Relaxed structures from a DFT study of Mn at the coincidence interface of Rh(111) with O-terminated α-quartz SiO2(0001)

They can include metastable forms and reference structures, such as a clean host or a free molecule. Learned potentials proposed many of the starting structures, and made any amorphous part.

A periodic cell (MnO48Rh91Si20, net moment 3.1 μB), relaxed in r2SCAN with the first 25 atoms held:
160
Lattice="9.4058 2.3273 0 -6.7184 6.982 0 1.2485 0.1723 25.9086" pbc="T T T"
Si 6.759 2.801 22.11
Si -1.368 5.138 22.058
Si 3.538 5.823 22.062
Si 2.086 1.313 22.208
O 3.373 4.377 22.746
O -1.417 3.805 22.944
O 6.399 4.162 22.872
O -1.533 6.417 23.088
O -4.511 6.906 23.083
O 6.554 1.607 23.213
O 1.36 2.375 23.244
O 3.611 6.901 23.314
Rh -2.983 6.443 24.559
Rh 3.714 4.147 24.734
Rh -0.254 1.803 24.829
Rh 5.121 1.808 24.815
Rh 1.062 4.144 24.845
Rh 6.403 4.155 24.824
Rh -0.327 6.392 24.82
Rh 5.032 6.444 24.834
Rh 1.053 8.769 24.837
Rh 3.719 8.832 24.817
Rh 2.431 1.874 24.937
Rh -1.655 4.065 24.865
Rh 2.333 6.461 24.858
Rh 2.507 0.873 1.048
Rh 3.825 3.203 1.037
Rh 6.521 3.212 1.038
Rh -0.218 5.518 1.032
Rh 5.142 5.529 1.05
Rh 1.154 7.867 1.048
Rh -0.193 0.856 1.108
Rh -1.562 3.203 1.11
Rh 1.156 3.208 1.114
Rh -2.923 5.526 1.052
Rh 2.478 5.521 1.115
Rh -1.547 7.839 1.119
Rh 3.843 7.859 1.062
Rh 7.856 2.401 3.245
Rh -4.239 4.748 3.243
Rh -0.205 2.407 3.276
Rh 2.487 2.407 3.262
Rh 5.178 2.404 3.276
Rh -1.559 4.728 3.282
Rh 1.136 4.742 3.274
Rh 3.828 4.731 3.256
Rh 6.516 4.73 3.272
Rh -5.575 7.061 3.261
Rh -2.881 7.061 3.29
Rh -0.208 7.055 3.255
Rh 2.481 7.058 3.291
Rh 1.145 1.635 5.466
Rh 3.825 1.634 5.483
Rh 6.512 1.636 5.463
Rh -2.897 3.963 5.466
Rh -0.196 3.962 5.466
Rh 2.485 3.961 5.463
Rh 5.166 3.961 5.458
Rh 7.857 3.955 5.465
Rh -4.239 6.291 5.469
Rh -1.546 6.288 5.465
Rh 1.149 6.295 5.468
Rh 3.825 6.288 5.47
Rh 2.487 8.617 5.467
Rh -0.193 5.528 7.639
Rh 5.17 5.519 7.642
Rh -0.201 0.861 7.659
Rh 2.475 0.864 7.682
Rh -1.534 3.182 7.657
Rh 1.128 3.196 7.674
Rh 3.82 3.189 7.671
Rh 6.528 3.192 7.658
Rh -2.885 5.5 7.653
Rh 2.478 5.506 7.695
Rh -1.55 7.848 7.677
Rh 1.148 7.848 7.659
Rh 3.821 7.843 7.685
Rh 5.139 2.417 9.837
Rh -1.528 4.69 9.845
Rh 6.49 4.714 9.841
Rh -2.899 7.07 9.835
Rh -0.209 7.065 9.815
Rh 5.171 7.066 9.823
Rh -0.212 2.388 9.865
Rh 2.464 2.405 9.912
Rh 7.84 2.392 9.894
Rh 1.158 4.743 9.903
Rh 3.788 4.728 9.861
Rh -5.566 7.053 9.864
Rh 2.487 7.059 9.943
Rh -2.857 3.983 11.939
Rh 5.177 3.983 11.949
Rh -1.544 6.233 11.885
Rh 1.122 1.551 12.04
Rh 6.468 1.668 11.985
Rh -0.186 3.966 12.03
Rh 7.81 4.003 12.025
Rh 3.853 6.338 12.039
Rh 2.483 8.618 12.041
Mn 3.81 1.64 12.075
Rh -4.198 6.303 12.062
Rh 1.084 6.416 12.071
Rh 2.431 4.036 12.155
O 3.894 3.553 13.641
O 5.428 5.961 13.633
O 5.077 1.377 13.74
O 9.823 2.527 13.736
O 1.14 4.083 13.789
O 7.906 4.333 13.994
O 0.409 6.61 14.131
O -3.679 6.184 14.262
Rh -1.64 6.481 14.33
Si 4.409 2.512 14.763
Si 8.93 3.395 14.8
Si -3.598 4.646 14.83
Si 1.179 5.352 14.822
O -1.985 4.668 15.33
O 2.657 5.85 15.252
O 3.272 1.797 15.651
O 0.64 1.872 15.658
O 5.549 3.137 15.696
O 8.105 2.47 15.865
O 5.015 6.51 16.146
O 0.445 4.923 16.207
Si 1.937 1.564 16.551
Si 3.523 6.069 16.6
Si 6.71 2.549 16.667
Si -1.055 4.663 16.718
O -0.437 8.05 17.143
O -4.863 7.055 17.179
O -1.21 3.223 17.372
O 3.513 4.699 17.443
O 3 7.263 17.55
O 1.969 2.587 17.787
O -1.503 5.813 17.766
O 6.76 3.485 17.975
Si 3.753 8.494 18.291
Si -0.953 7.206 18.424
Si 2.635 3.852 18.508
Si 7.353 4.857 18.564
O 9.296 2.327 19.038
O 6.173 5.841 18.997
O 1.438 4.717 19.139
O -2.16 7.957 19.199
O 4.799 7.987 19.406
O 0.266 6.984 19.462
O 3.614 3.381 19.689
O -1.079 2.269 19.822
Si 5.696 6.871 20.142
Si 4.373 2.124 20.345
Si 9.112 3.277 20.334
Si 1.048 5.811 20.257
O 5.832 2.596 20.809
O 1.179 1.277 20.879
O -2.468 5.265 20.876
O 2.359 6.313 21.044
O 4.893 6.013 21.224
O 0.079 5.18 21.361
O 3.57 1.612 21.648
O 8.282 2.639 21.558

A periodic cell (MnO48Rh91Si20, net moment 2.9 μB), relaxed in r2SCAN with the first 25 atoms held:
160
Lattice="9.4058 2.3273 0 -6.7184 6.982 0 1.2485 0.1723 25.9086" pbc="T T T"
Si 6.759 2.801 22.11
Si -1.368 5.138 22.058
Si 3.538 5.823 22.062
Si 2.086 1.313 22.208
O 3.373 4.377 22.746
O -1.417 3.805 22.944
O 6.399 4.162 22.872
O -1.533 6.417 23.088
O -4.511 6.906 23.083
O 6.554 1.607 23.213
O 1.36 2.375 23.244
O 3.611 6.901 23.314
Rh -2.983 6.443 24.559
Rh 3.714 4.147 24.734
Rh -0.254 1.803 24.829
Rh 5.121 1.808 24.815
Rh 1.062 4.144 24.845
Rh 6.403 4.155 24.824
Rh -0.327 6.392 24.82
Rh 5.032 6.444 24.834
Rh 1.053 8.769 24.837
Rh 3.719 8.832 24.817
Rh 2.431 1.874 24.937
Rh -1.655 4.065 24.865
Rh 2.333 6.461 24.858
Rh 2.508 0.871 1.047
Rh 3.825 3.201 1.035
Rh 6.519 3.212 1.041
Rh -0.218 5.519 1.031
Rh 1.154 7.865 1.048
Rh -0.192 0.854 1.107
Rh -1.562 3.202 1.104
Rh 1.157 3.207 1.113
Rh -2.921 5.524 1.055
Rh 2.479 5.52 1.115
Rh 5.141 5.528 1.051
Rh -1.546 7.838 1.119
Rh 3.844 7.859 1.059
Rh 7.858 2.4 3.244
Rh -4.238 4.745 3.244
Rh -0.203 2.407 3.269
Rh 2.487 2.407 3.261
Rh 5.177 2.404 3.277
Rh -1.559 4.725 3.278
Rh 1.135 4.742 3.271
Rh 3.828 4.732 3.262
Rh 6.516 4.727 3.27
Rh -5.575 7.06 3.261
Rh -2.881 7.059 3.289
Rh -0.207 7.054 3.255
Rh 2.482 7.057 3.291
Rh 1.143 1.634 5.472
Rh 3.825 1.63 5.472
Rh 6.514 1.635 5.46
Rh -2.896 3.952 5.465
Rh -0.203 3.962 5.457
Rh 2.482 3.958 5.462
Rh 5.162 3.955 5.464
Rh 7.86 3.955 5.46
Rh -4.237 6.289 5.466
Rh -1.546 6.284 5.466
Rh 1.147 6.292 5.467
Rh 3.824 6.293 5.474
Rh 2.485 8.618 5.466
Rh -0.191 5.52 7.641
Rh 5.168 5.519 7.643
Rh -0.201 0.864 7.667
Rh 2.465 0.863 7.679
Rh -1.545 3.186 7.651
Rh 1.128 3.191 7.676
Rh 3.818 3.191 7.662
Rh 6.525 3.185 7.667
Rh -2.891 5.506 7.659
Rh 2.475 5.503 7.696
Rh -1.548 7.838 7.665
Rh 1.151 7.846 7.655
Rh 3.819 7.83 7.67
Rh 5.162 2.42 9.798
Rh -1.521 4.69 9.85
Rh 6.497 4.713 9.841
Rh -2.911 7.059 9.806
Rh -0.193 7.062 9.808
Rh 5.169 7.066 9.821
Rh -0.192 2.392 9.881
Rh 2.462 2.391 9.908
Rh 7.858 2.404 9.889
Rh 1.169 4.726 9.905
Rh 3.792 4.739 9.857
Rh -5.578 7.063 9.882
Rh 2.488 7.061 9.947
Rh 3.849 1.578 11.921
Rh -2.848 3.959 11.942
Rh 5.142 3.964 11.947
Rh -1.56 6.262 11.892
Rh 6.499 1.688 11.998
Rh -0.175 4.005 12.023
Rh 7.806 4.009 12.021
Rh 3.873 6.354 12.039
Rh 2.473 8.629 12.022
Rh -4.178 6.281 12.05
Rh 1.091 6.39 12.068
Rh 2.482 3.987 12.218
Mn 1.159 1.566 12.287
O 5.435 6.008 13.631
O 5.038 1.419 13.73
O 9.826 2.592 13.734
O 3.926 3.735 13.732
O 1.118 4.046 13.811
O 7.883 4.333 14.001
O 0.397 6.593 14.121
O -3.694 6.222 14.272
Rh -1.659 6.526 14.338
Si 4.367 2.561 14.749
Si 8.893 3.39 14.82
Si -3.61 4.685 14.836
Si 1.161 5.339 14.826
O -1.999 4.71 15.338
O 2.63 5.858 15.26
O 3.205 1.842 15.605
O 0.583 1.868 15.703
O 5.516 3.109 15.723
O 8.071 2.435 15.852
O 4.999 6.524 16.14
O 0.427 4.921 16.215
Si 1.912 1.576 16.553
Si 3.51 6.076 16.598
Si 6.686 2.523 16.675
Si -1.073 4.665 16.727
O -4.857 7.062 17.178
O -0.452 8.024 17.153
O -1.246 3.215 17.353
O 3.507 4.708 17.444
O 2.994 7.272 17.55
O 1.966 2.593 17.793
O -1.512 5.795 17.799
O 6.76 3.461 17.981
Si 3.759 8.498 18.289
Si -0.965 7.194 18.444
Si 2.634 3.859 18.511
Si 7.341 4.844 18.559
O 9.303 2.331 19.038
O 6.161 5.824 19
O 1.436 4.723 19.14
O -2.17 7.956 19.209
O 4.805 7.984 19.4
O 0.257 6.987 19.479
O 3.613 3.386 19.69
O -1.076 2.271 19.811
Si 5.697 6.866 20.139
Si 4.37 2.129 20.349
Si 9.113 3.281 20.331
Si 1.047 5.812 20.264
O 5.83 2.599 20.81
O 1.18 1.281 20.878
O -2.463 5.259 20.87
O 2.36 6.315 21.046
O 4.893 6.017 21.227
O 0.083 5.176 21.369
O 8.281 2.644 21.554
O 3.57 1.618 21.653

A periodic cell (MnO48Rh92Si20, net moment 3.1 μB), relaxed in r2SCAN with the first 25 atoms held:
161
Lattice="9.4058 2.3273 0 -6.7184 6.982 0 1.2485 0.1723 25.9086" pbc="T T T"
Si 6.759 2.801 22.11
Si -1.368 5.138 22.058
Si 3.538 5.823 22.062
Si 2.086 1.313 22.208
O 3.373 4.377 22.746
O -1.417 3.805 22.944
O 6.399 4.162 22.872
O -1.533 6.417 23.088
O -4.511 6.906 23.083
O 6.554 1.607 23.213
O 1.36 2.375 23.244
O 3.611 6.901 23.314
Rh -2.983 6.443 24.559
Rh 3.714 4.147 24.734
Rh -0.254 1.803 24.829
Rh 5.121 1.808 24.815
Rh 1.062 4.144 24.845
Rh 6.403 4.155 24.824
Rh -0.327 6.392 24.82
Rh 5.032 6.444 24.834
Rh 1.053 8.769 24.837
Rh 3.719 8.832 24.817
Rh 2.431 1.874 24.937
Rh -1.655 4.065 24.865
Rh 2.333 6.461 24.858
Rh 2.51 0.874 1.04
Rh 3.826 3.204 1.03
Rh 6.523 3.215 1.03
Rh -2.921 5.528 1.046
Rh -0.216 5.521 1.025
Rh 5.142 5.53 1.04
Rh 1.156 7.869 1.041
Rh -0.19 0.858 1.101
Rh -1.559 3.205 1.096
Rh 1.161 3.212 1.105
Rh 2.48 5.524 1.106
Rh -1.543 7.839 1.109
Rh 3.845 7.863 1.051
Rh 2.492 2.412 3.245
Rh 7.862 2.409 3.23
Rh 3.831 4.734 3.243
Rh 6.521 4.736 3.244
Rh -4.236 4.752 3.224
Rh -5.571 7.066 3.247
Rh -0.201 7.06 3.244
Rh -0.197 2.415 3.256
Rh 5.183 2.408 3.257
Rh -1.555 4.734 3.263
Rh 1.141 4.749 3.261
Rh -2.876 7.065 3.275
Rh 2.486 7.062 3.279
Rh 1.148 1.646 5.442
Rh 3.838 1.644 5.449
Rh 6.525 1.645 5.439
Rh -2.892 3.966 5.435
Rh -0.196 3.975 5.439
Rh 2.492 3.969 5.445
Rh 5.178 3.966 5.43
Rh 7.863 3.969 5.438
Rh -4.231 6.295 5.441
Rh -1.534 6.294 5.449
Rh 3.831 6.292 5.444
Rh 2.489 8.625 5.448
Rh 1.156 6.302 5.455
Rh -0.198 0.878 7.63
Rh 2.487 0.873 7.621
Rh -1.534 3.205 7.622
Rh 1.146 3.21 7.642
Rh 3.832 3.203 7.642
Rh 6.534 3.2 7.632
Rh -2.871 5.52 7.632
Rh -0.18 5.532 7.63
Rh 5.184 5.519 7.598
Rh 3.829 7.847 7.638
Rh -1.528 7.853 7.642
Rh 1.158 7.857 7.647
Rh 2.491 5.524 7.686
Rh 5.178 7.046 9.745
Rh -0.231 2.424 9.798
Rh 2.509 2.424 9.819
Rh 5.185 2.434 9.782
Rh -1.518 4.719 9.842
Rh 3.809 4.746 9.841
Rh 6.511 4.73 9.835
Rh -5.592 7.075 9.769
Rh -2.871 7.08 9.765
Rh -0.191 7.072 9.808
Rh 7.852 2.407 9.875
Rh 1.176 4.748 9.888
Rh 2.489 7.076 9.915
Rh -4.217 6.298 11.829
Rh 3.815 1.602 11.948
Rh 1.149 1.668 11.867
Rh -2.863 3.99 11.929
Rh 5.175 3.986 11.931
Rh -1.564 6.271 11.936
Rh 6.484 1.683 11.981
Rh -0.172 3.991 12.017
Rh 7.866 3.997 12.013
Rh 3.876 6.369 11.999
Rh 2.502 8.657 12.035
Rh 1.11 6.399 12.051
Rh 2.477 4.037 12.189
O 4.017 3.731 13.704
O 5.503 6.179 13.672
O 5.189 1.425 13.84
O 1.2 4.048 13.832
Mn 2.018 0.534 13.938
O 7.875 4.069 14.015
O 0.505 6.583 14.128
O 2.884 8.936 14.067
Rh -1.511 6.509 14.443
Si 4.459 2.595 14.751
Si 1.272 5.329 14.841
O -3.524 6.263 14.837
Si 8.813 3.129 14.887
Si -3.46 4.64 14.985
O -1.821 4.594 15.348
O 2.748 5.827 15.286
O 0.723 1.62 15.507
O 3.209 1.876 15.55
O 5.482 3.193 15.831
O 8.035 2.495 16.142
O 5.145 6.384 16.245
O 0.554 4.904 16.25
Si 1.95 1.597 16.574
Si 3.605 6.072 16.633
Si 6.593 2.583 16.834
Si -0.939 4.603 16.759
O -0.582 8.073 17.221
O -4.774 7.146 17.309
O -1.143 3.149 17.396
O 3.082 7.335 17.493
O 3.545 4.757 17.551
O 1.893 2.716 17.693
O -1.428 5.736 17.812
O 6.66 3.519 18.134
Si 3.771 8.536 18.33
Si 2.623 3.879 18.532
Si -0.98 7.154 18.486
Si 7.362 4.884 18.614
O 9.282 2.36 19.035
O 6.224 5.934 18.989
O 1.427 4.718 19.18
O -2.194 7.85 19.294
O 0.287 7.004 19.476
O 4.761 8.003 19.474
O 3.573 3.284 19.668
O -1.073 2.302 19.876
Si 5.692 6.89 20.167
Si 1.051 5.83 20.283
Si 4.368 2.081 20.376
Si 9.113 3.292 20.351
O 5.825 2.585 20.811
O 1.194 1.278 20.868
O -2.481 5.289 20.898
O 2.367 6.335 21.049
O 4.893 5.982 21.209
O 0.079 5.19 21.371
O 8.284 2.635 21.56
O 3.58 1.619 21.697

A periodic cell (MnO48Rh92Si20, net moment 3 μB), relaxed in r2SCAN with the first 25 atoms held:
161
Lattice="9.4058 2.3273 0 -6.7184 6.982 0 1.2485 0.1723 25.9086" pbc="T T T"
Si 6.759 2.801 22.11
Si -1.368 5.138 22.058
Si 3.538 5.823 22.062
Si 2.086 1.313 22.208
O 3.373 4.377 22.746
O -1.417 3.805 22.944
O 6.399 4.162 22.872
O -1.533 6.417 23.088
O -4.511 6.906 23.083
O 6.554 1.607 23.213
O 1.36 2.375 23.244
O 3.611 6.901 23.314
Rh -2.983 6.443 24.559
Rh 3.714 4.147 24.734
Rh -0.254 1.803 24.829
Rh 5.121 1.808 24.815
Rh 1.062 4.144 24.845
Rh 6.403 4.155 24.824
Rh -0.327 6.392 24.82
Rh 5.032 6.444 24.834
Rh 1.053 8.769 24.837
Rh 3.719 8.832 24.817
Rh 2.431 1.874 24.937
Rh -1.655 4.065 24.865
Rh 2.333 6.461 24.858
Rh 2.497 0.871 1.039
Rh 3.813 3.204 1.028
Rh 6.51 3.214 1.029
Rh -2.935 5.526 1.042
Rh -0.229 5.521 1.025
Rh 5.13 5.53 1.04
Rh 1.143 7.869 1.043
Rh -0.204 0.857 1.099
Rh -1.573 3.205 1.096
Rh 1.144 3.212 1.104
Rh 2.464 5.523 1.105
Rh -1.557 7.838 1.107
Rh 3.831 7.859 1.055
Rh 2.462 2.408 3.239
Rh 5.152 2.408 3.247
Rh 7.834 2.408 3.233
Rh 3.803 4.734 3.24
Rh 6.493 4.734 3.245
Rh -4.263 4.75 3.226
Rh -5.601 7.063 3.246
Rh -0.23 7.059 3.245
Rh -0.225 2.413 3.255
Rh -1.582 4.731 3.263
Rh 1.111 4.746 3.26
Rh -2.902 7.062 3.27
Rh 2.457 7.06 3.278
Rh 1.108 1.643 5.442
Rh 3.796 1.638 5.44
Rh 6.479 1.646 5.436
Rh -2.934 3.961 5.437
Rh -0.241 3.971 5.443
Rh 2.449 3.964 5.438
Rh 5.136 3.965 5.427
Rh 7.823 3.968 5.438
Rh -4.27 6.292 5.439
Rh -1.576 6.289 5.447
Rh 3.79 6.288 5.441
Rh 2.446 8.624 5.446
Rh 1.111 6.298 5.452
Rh -0.252 0.881 7.631
Rh 2.432 0.866 7.62
Rh -1.581 3.196 7.639
Rh 1.091 3.202 7.643
Rh 3.771 3.184 7.621
Rh 6.47 3.203 7.628
Rh -2.921 5.513 7.632
Rh -0.239 5.523 7.641
Rh 5.13 5.527 7.61
Rh -1.583 7.851 7.625
Rh 1.097 7.856 7.639
Rh 3.775 7.852 7.629
Rh 2.432 5.514 7.664
Rh -0.276 2.419 9.825
Rh 2.44 2.418 9.837
Rh 5.112 2.43 9.772
Rh 3.753 4.723 9.797
Rh 6.443 4.737 9.85
Rh -5.656 7.078 9.78
Rh -2.935 7.07 9.765
Rh -0.278 7.071 9.803
Rh 2.386 7.09 9.828
Rh 5.109 7.062 9.756
Rh 7.763 2.42 9.855
Rh -1.602 4.709 9.86
Rh 1.109 4.747 9.884
Rh 1.097 1.646 11.917
Rh 3.76 1.595 11.919
Rh 5.091 4 11.941
Rh -4.304 6.325 11.874
Rh -1.648 6.252 11.941
Rh 3.705 6.327 11.859
Rh 6.407 1.684 11.974
Rh -2.982 3.98 11.977
Rh -0.239 3.992 12.014
Rh 7.789 4.004 12.01
Rh 1.025 6.396 12.038
Rh 2.399 8.678 11.969
Rh 2.405 4.017 12.191
O 3.993 3.722 13.73
O 5.058 1.378 13.757
O 1.287 4.14 13.902
O 5.591 6.211 13.888
O 8.026 4.141 13.986
Mn 4.111 7.607 13.953
O 2.701 8.835 14.034
O 0.494 6.643 14.153
Rh -1.547 6.508 14.453
Si 4.478 2.575 14.758
Si 8.951 3.187 14.868
Si 1.359 5.447 14.854
O -3.583 6.166 14.944
Si -3.252 4.595 15.225
O 2.869 6.042 15.263
O 0.858 1.635 15.415
O -1.633 4.612 15.462
O 5.668 3.169 15.664
O 3.405 1.893 15.752
O 8.189 2.609 16.174
O 0.735 5.027 16.315
O 5.267 6.29 16.413
Si 2.025 1.536 16.517
Si 3.685 6.037 16.706
Si 6.708 2.653 16.782
Si -0.734 4.675 16.867
O -0.442 8.156 17.245
O -4.787 7.089 17.279
O 3.492 4.641 17.444
O -0.988 3.238 17.512
O 3.141 7.259 17.595
O 1.85 2.618 17.705
O -1.316 5.822 17.838
O 6.676 3.646 18.044
Si 3.784 8.543 18.356
Si 2.571 3.814 18.491
Si -0.896 7.253 18.499
Si 7.41 4.948 18.632
O 9.274 2.358 19.037
O 6.272 6.001 19.005
O 1.413 4.731 19.127
O -2.153 7.914 19.264
O 0.335 7.06 19.522
O 4.77 8.054 19.524
O 3.539 3.308 19.663
O -1.101 2.284 19.926
Si 5.695 6.923 20.189
Si 1.056 5.821 20.269
Si 4.361 2.118 20.367
Si 9.105 3.276 20.362
O 5.815 2.628 20.809
O 1.183 1.274 20.877
O -2.496 5.329 20.93
O 2.369 6.307 21.045
O 4.894 5.986 21.206
O 0.066 5.17 21.336
O 8.282 2.604 21.568
O 3.576 1.622 21.679

A periodic cell (MnO48Rh92Si20, net moment 3.5 μB), relaxed in r2SCAN with the first 25 atoms held:
161
Lattice="9.4058 2.3273 0 -6.7184 6.982 0 1.2485 0.1723 25.9086" pbc="T T T"
Si 6.759 2.801 22.11
Si -1.368 5.138 22.058
Si 3.538 5.823 22.062
Si 2.086 1.313 22.208
O 3.373 4.377 22.746
O -1.417 3.805 22.944
O 6.399 4.162 22.872
O -1.533 6.417 23.088
O -4.511 6.906 23.083
O 6.554 1.607 23.213
O 1.36 2.375 23.244
O 3.611 6.901 23.314
Rh -2.983 6.443 24.559
Rh 3.714 4.147 24.734
Rh -0.254 1.803 24.829
Rh 5.121 1.808 24.815
Rh 1.062 4.144 24.845
Rh 6.403 4.155 24.824
Rh -0.327 6.392 24.82
Rh 5.032 6.444 24.834
Rh 1.053 8.769 24.837
Rh 3.719 8.832 24.817
Rh 2.431 1.874 24.937
Rh -1.655 4.065 24.865
Rh 2.333 6.461 24.858
Rh 2.535 0.861 1.031
Rh 3.852 3.194 1.029
Rh 6.546 3.207 1.032
Rh -2.893 5.515 1.048
Rh -0.193 5.509 1.024
Rh 5.166 5.521 1.04
Rh 1.18 7.859 1.039
Rh -0.164 0.844 1.097
Rh -1.533 3.193 1.098
Rh 1.185 3.2 1.103
Rh 2.507 5.513 1.104
Rh -1.517 7.829 1.109
Rh 3.874 7.85 1.051
Rh 2.548 2.389 3.234
Rh 7.913 2.385 3.23
Rh -4.18 4.729 3.228
Rh 1.197 4.725 3.249
Rh 3.885 4.714 3.244
Rh -5.518 7.043 3.237
Rh -0.15 7.037 3.239
Rh -0.143 2.39 3.255
Rh 5.236 2.385 3.262
Rh -1.497 4.71 3.263
Rh 6.576 4.712 3.251
Rh -2.823 7.041 3.27
Rh 2.54 7.043 3.275
Rh 1.233 1.605 5.436
Rh 3.91 1.608 5.45
Rh 6.598 1.61 5.436
Rh -2.815 3.934 5.438
Rh -0.122 3.932 5.435
Rh 2.569 3.933 5.434
Rh 5.254 3.937 5.433
Rh 7.948 3.937 5.438
Rh -4.15 6.261 5.446
Rh -1.463 6.256 5.443
Rh 1.233 6.266 5.436
Rh 3.911 6.262 5.443
Rh 2.575 8.591 5.441
Rh -0.084 0.83 7.615
Rh 2.594 0.828 7.641
Rh -1.424 3.151 7.65
Rh 1.248 3.161 7.622
Rh 3.924 3.159 7.632
Rh 6.632 3.156 7.621
Rh -2.768 5.476 7.644
Rh -0.081 5.479 7.593
Rh 5.281 5.489 7.613
Rh -1.432 7.806 7.641
Rh 1.259 7.813 7.621
Rh 3.94 7.817 7.65
Rh 2.595 5.486 7.655
Rh -0.057 2.387 9.849
Rh 2.626 2.371 9.835
Rh 5.303 2.396 9.762
Rh 8.036 2.386 9.784
Rh -1.409 4.684 9.842
Rh 1.305 4.675 9.812
Rh 3.957 4.702 9.808
Rh 6.662 4.702 9.781
Rh -2.757 7.015 9.81
Rh -0.057 6.975 9.767
Rh 5.304 7.035 9.794
Rh -5.435 7.018 9.857
Rh 2.637 7.028 9.894
Rh -0.026 8.549 11.784
Rh 1.306 1.602 11.949
Rh 4.006 1.596 11.912
Rh -2.721 3.925 11.932
Rh 5.363 3.898 11.906
Rh 1.3 6.225 11.944
Rh -0.011 3.918 12.003
Rh 8.03 3.948 11.988
Rh -4.109 6.258 12.047
Rh -1.433 6.257 11.974
Rh 3.998 6.253 11.984
Rh 2.729 3.865 12.134
Rh 2.643 8.589 12.06
O 0.81 5.067 13.592
O 5.502 5.788 13.597
O 4.604 1.541 13.883
O 7.821 3.844 14.04
Mn 6.704 2.104 14.089
O 2.669 8.76 14.088
O 3.261 3.771 14.198
O -3.918 6.055 14.184
Rh -1.987 6.628 14.469
Si 5.663 6.863 14.792
O -0.06 7.22 14.821
Si 8.959 3.072 14.929
Si 4.032 2.652 14.989
Si 0.86 5.888 14.98
O -2.171 4.726 15.375
O 2.343 6.285 15.437
O 0.733 1.671 15.52
O 5.5 3.055 15.685
O 3.297 1.725 16.086
O 4.841 6.38 16.082
O 8.022 2.558 16.196
O 0.284 4.937 16.17
Si 1.828 1.465 16.697
Si -1.195 4.684 16.725
Si 3.36 6.057 16.652
Si 6.557 2.611 16.881
O 3.265 4.558 17.268
O -4.998 6.946 17.271
O -1.312 3.218 17.35
O -0.56 8.136 17.371
O -1.588 5.814 17.818
O 1.659 2.523 17.896
O 3.049 7.092 17.852
O 6.5 3.628 18.103
Si 2.491 3.782 18.478
Si 3.673 8.447 18.46
Si 7.262 4.952 18.607
Si -1.055 7.17 18.551
O 6.131 6.012 18.984
O 9.191 2.34 19.086
O 1.391 4.723 19.153
O -2.269 7.874 19.338
O 0.196 6.957 19.547
O 3.578 3.337 19.58
O 4.73 8.11 19.622
O -1.141 2.32 19.834
Si 5.666 6.945 20.211
Si 1.036 5.8 20.295
Si 4.338 2.147 20.366
Si 9.08 3.34 20.355
O 5.811 2.618 20.806
O 1.162 1.325 20.875
O -2.455 5.303 20.885
O 2.369 6.313 21.034
O 4.913 5.998 21.248
O 0.101 5.143 21.408
O 8.282 2.674 21.578
O 3.557 1.69 21.694
